Relaxed structures: Pm-3m LaSn3(111) on P63/mmc Tm(0001)

1 cell of LaSn3(111) on 4 of Tm(0001), with [1-10] along [11-20]; the film is strained by +4.9% and +4.9% in the plane and −3.6% along its normal. The learned potential PET-MAD placed the film on the substrate, for up to three pairs of terminations. DFT then relaxed up to 6 Å on each side of the interface, with the rest of the substrate held and the rest of the film rigid, and the same atoms of each slab alone.

The interface (5 La, 15 Sn and 20 Tm atoms), relaxed in r2SCAN+rVV10:
40
Lattice="7.0957 0 0 -3.5479 6.1451 0 0 0 38.4" pbc="T T F"
Tm 1.775 1.011 6.781
Tm 5.322 1.011 6.781
Tm 0.001 4.083 6.781
Tm 3.549 4.083 6.781
Tm 0 2.046 9.567
Tm 3.548 2.046 9.567
Tm -1.773 5.118 9.567
Tm 1.775 5.118 9.567
Tm 1.774 1.024 12.466
Tm 5.322 1.024 12.466
Tm 0 4.097 12.466
Tm 3.548 4.097 12.466
Tm 0.025 2.037 15.23
Tm 3.529 2.035 15.233
Tm -1.77 5.148 15.232
Tm 1.781 5.12 15.16
Tm 5.324 1.044 17.908
Tm -0.012 4.091 17.907
Tm 3.571 4.087 17.917
Tm 1.773 1.029 18.314
Sn -0.208 2.174 20.498
Sn 3.774 2.164 20.511
Sn -1.756 4.874 20.509
La 1.794 5.115 20.945
La -1.757 3.071 23.472
Sn 1.798 3.193 23.541
Sn 0.089 6.102 23.529
Sn 3.461 6.075 23.541
La 1.779 1.029 26.122
Sn 5.327 1.029 26.122
Sn 0.005 4.101 26.122
Sn 3.553 4.101 26.122
Sn 0.093 1.997 28.802
Sn 3.45 1.998 28.802
La 1.77 5.127 28.751
Sn -1.776 5.241 28.803
La 5.317 3.078 31.236
Sn 0.243 0.146 31.438
Sn 3.307 0.15 31.436
Sn 1.774 2.8 31.436

The strained slab of Pm-3m LaSn3(111) alone (5 La and 15 Sn atoms), relaxed in r2SCAN+rVV10:
20
Lattice="7.0957 0 0 -3.5479 6.1451 0 0 0 24" pbc="T T F"
Sn 0.286 1.894 6.716
Sn 3.303 1.899 6.712
Sn -1.756 5.425 6.712
La 1.774 5.133 6.856
Sn 0.041 0.015 9.338
Sn 1.791 3.046 9.338
La -1.763 3.077 9.334
Sn 3.566 0.001 9.362
La 1.789 1.026 11.997
Sn 5.337 1.026 11.997
Sn 0.015 4.099 11.997
Sn 3.563 4.099 11.997
La 1.78 5.125 14.626
Sn 0.103 1.995 14.676
Sn 3.46 1.996 14.677
Sn -1.767 5.238 14.678
La -1.769 3.075 17.111
Sn 0.253 0.144 17.312
Sn 3.317 0.147 17.31
Sn 1.784 2.797 17.311
